Relaxed crystal structures

CaIrAs (Pmc21), relaxed in r2SCAN:
{"group": "Pmc2_1", "cell": {"a": 4.402, "b": 8.498, "c": 6.693}, "sites": [["Ca", "2a", 0, 0.0964, 0], ["Ca", "2a", 0, 0.3617, 0.4451], ["Ir", "2b", 0.5, 0.1571, 0.6971], ["Ir", "2b", 0.5, 0.3297, 0.0814], ["As", "2b", 0.5, 0.1157, 0.3299], ["As", "2b", 0.5, 0.4283, 0.7548]]}

ThIrSi (I41md), relaxed in r2SCAN:
{"group": "I4_1md", "cell": {"a": 4.189, "c": 14.344}, "sites": [["Th", "4a", 0, 0, 0], ["Ir", "4a", 0, 0, 0.5923], ["Si", "4a", 0, 0, 0.4235]]}

IrZnGa (Fdd2), relaxed in r2SCAN:
{"group": "Fdd2", "cell": {"a": 4.727, "b": 8.71, "c": 8.119}, "sites": [["Ir", "8a", 0, 0, 0], ["Zn", "8a", 0, 0, 0.3319], ["Ga", "8a", 0, 0, 0.6681]]}

IrZnGa (Pmmm), relaxed in r2SCAN:
{"group": "Pmmm", "cell": {"a": 4.344, "b": 4.194, "c": 2.797}, "sites": [["Ir", "1a", 0, 0, 0], ["Zn", "1d", 0.5, 0, 0.5], ["Ga", "1g", 0, 0.5, 0.5]]}

MgIrGa (Fdd2), relaxed in r2SCAN:
{"group": "Fdd2", "cell": {"a": 4.828, "b": 9.012, "c": 8.2}, "sites": [["Ir", "8a", 0, 0, 0], ["Mg", "8a", 0, 0, 0.3326], ["Ga", "8a", 0, 0, 0.6748]]}

IrZnAl (Fdd2), relaxed in r2SCAN:
{"group": "Fdd2", "cell": {"a": 4.704, "b": 8.746, "c": 7.989}, "sites": [["Ir", "8a", 0, 0, 0], ["Zn", "8a", 0, 0, 0.3342], ["Al", "8a", 0, 0, 0.6714]]}

LiIrGe (Fdd2), relaxed in r2SCAN:
{"group": "Fdd2", "cell": {"a": 4.538, "b": 8.613, "c": 7.935}, "sites": [["Ir", "8a", 0, 0, 0], ["Li", "8a", 0, 0, 0.3275], ["Ge", "8a", 0, 0, 0.659]]}

HfIrAs (F-43m), relaxed in r2SCAN:
{"group": "F-43m", "cell": {"a": 6.098}, "sites": [["Hf", "4a", 0, 0, 0], ["Ir", "4c", 0.25, 0.25, 0.25], ["As", "4b", 0.5, 0.5, 0.5]]}

HfIrAs (P63mc), relaxed in r2SCAN:
{"group": "P6_3mc", "cell": {"a": 4.238, "c": 6.753}, "sites": [["Hf", "2a", 0, 0, 0], ["Ir", "2b", "1/3", "2/3", 0.6605], ["As", "2b", "1/3", "2/3", 0.2737]]}

IrCuGe (Fdd2), relaxed in r2SCAN:
{"group": "Fdd2", "cell": {"a": 4.657, "b": 8.618, "c": 8.047}, "sites": [["Ir", "8a", 0, 0, 0], ["Cu", "8a", 0, 0, 0.3353], ["Ge", "8a", 0, 0, 0.6592]]}

IrZnGa (Fdd2), relaxed in PBEsol:
{"group": "Fdd2", "cell": {"a": 4.717, "b": 8.688, "c": 8.075}, "sites": [["Ir", "8a", 0, 0, 0], ["Zn", "8a", 0, 0, 0.3321], ["Ga", "8a", 0, 0, 0.6676]]}
